Relaxed surfaces of LaZnTl (P63/mmc)

Miller indices refer to the conventional cell with roughly a = 4.8 Å, c = 7.9 Å. A slab's termination, or an adsorbate's site, needn't be the most stable one. Unless it was free, the lattice is the bulk crystal's, which may come from another functional.

A (10-12) slab (6 La, 6 Tl and 6 Zn atoms), relaxed in RPBE with the first 10 atoms held:
18
Lattice="4.8878 0 0 0 11.6525 0 0 0 22.4268" pbc="T T F"
Tl 0 6.518 6.653
Zn 2.444 0.843 6.914
La 0 2.861 7.122
La 2.444 8.701 7.083
Tl 0 11.156 7.57
Zn 2.444 5.457 7.752
Tl 2.444 3.101 9.479
Zn 0 8.928 9.479
La 0 5.502 9.963
La 2.444 11.328 9.963
Tl 2.444 7.841 10.42
Zn 0 2.022 10.47
Zn 2.444 5.515 12.178
Tl 0 11.466 12.368
La 2.444 2.277 12.845
La 0 8.117 12.793
Zn 2.444 10.13 13.014
Tl 0 4.458 13.268

A (10-12) slab with N added as an adsorbate (12 La, 1 N, 12 Tl and 12 Zn atoms), relaxed in RPBE with the first 20 atoms held:
37
Lattice="9.7755 0 0 0 11.6525 0 0 0 22.4268" pbc="T T F"
Tl 0 6.518 6.653
Tl 4.888 6.518 6.653
Zn 2.444 0.843 6.914
Zn 7.332 0.843 6.914
La 0 2.861 7.122
La 4.888 2.861 7.122
La 2.444 8.701 7.083
La 7.332 8.701 7.083
Tl 0 11.156 7.57
Tl 4.888 11.156 7.57
Zn 2.444 5.457 7.752
Zn 7.332 5.457 7.752
Tl 2.444 3.101 9.479
Tl 7.332 3.101 9.479
Zn 0 8.928 9.479
Zn 4.888 8.928 9.479
La 0 5.502 9.963
La 4.888 5.502 9.963
La 2.444 11.328 9.963
La 7.332 11.328 9.963
Tl 2.444 7.663 10.142
Tl 7.332 7.814 10.445
Zn 0.003 2.136 10.564
Zn 4.884 2.136 10.564
Zn 2.444 5.428 12.089
Zn 7.332 5.501 12.172
Tl 4.962 11.517 12.366
Tl 9.701 11.517 12.366
La 2.444 2.28 12.875
La 7.332 2.317 12.871
La 0.425 8.134 12.968
La 4.463 8.134 12.968
Zn 7.332 9.985 12.956
Tl 0.004 4.44 13.265
Tl 4.884 4.44 13.265
Zn 2.444 10.67 13.264
N 2.444 8.724 13.578

A (10-12) slab (12 La, 12 Tl and 12 Zn atoms), relaxed in RPBE with the first 20 atoms held:
36
Lattice="9.7755 0 0 0 11.6525 0 0 0 22.4268" pbc="T T F"
Tl 0 6.518 6.653
Tl 4.888 6.518 6.653
Zn 2.444 0.843 6.914
Zn 7.332 0.843 6.914
La 0 2.861 7.122
La 4.888 2.861 7.122
La 2.444 8.701 7.083
La 7.332 8.701 7.083
Tl 0 11.156 7.57
Tl 4.888 11.156 7.57
Zn 2.444 5.457 7.752
Zn 7.332 5.457 7.752
Tl 2.444 3.101 9.479
Tl 7.332 3.101 9.479
Zn 0 8.928 9.479
Zn 4.888 8.928 9.479
La 0 5.502 9.963
La 4.888 5.502 9.963
La 2.444 11.328 9.963
La 7.332 11.328 9.963
Tl 2.444 7.832 10.407
Tl 7.332 7.832 10.406
Zn 0 2.048 10.496
Zn 4.888 2.048 10.496
Zn 2.444 5.522 12.182
Zn 7.332 5.527 12.185
Tl 0.002 11.457 12.357
Tl 4.885 11.457 12.357
La 2.444 2.269 12.846
La 7.332 2.269 12.846
La 4.891 8.106 12.787
La 9.773 8.106 12.787
Zn 2.444 10.114 13.01
Zn 7.332 10.123 13.007
Tl 0 4.448 13.26
Tl 4.888 4.448 13.26
